Relaxed surfaces of PbBiFSe2 (P4/nmm)

Miller indices refer to the conventional cell with roughly a = 4.1 Å, c = 14.8 Å. A slab's termination, or an adsorbate's site, needn't be the most stable one. Unless it was free, the lattice is the bulk crystal's, which may come from another functional.

A (001) slab (2 Bi, 2 F, 2 Pb and 4 Se atoms), relaxed in r2SCAN+rVV10:
10
Lattice="4.1415 0 0 0 4.1415 0 0 0 25.8335" pbc="T T F"
Se 1.035 1.035 7.128
Bi 3.106 3.106 7.627
Se 3.106 3.106 10.237
Pb 1.035 1.035 11.422
F 3.106 1.035 12.917
F 1.035 3.106 12.917
Pb 3.106 3.106 14.412
Se 1.035 1.035 15.596
Bi 1.035 1.035 18.207
Se 3.106 3.106 18.706
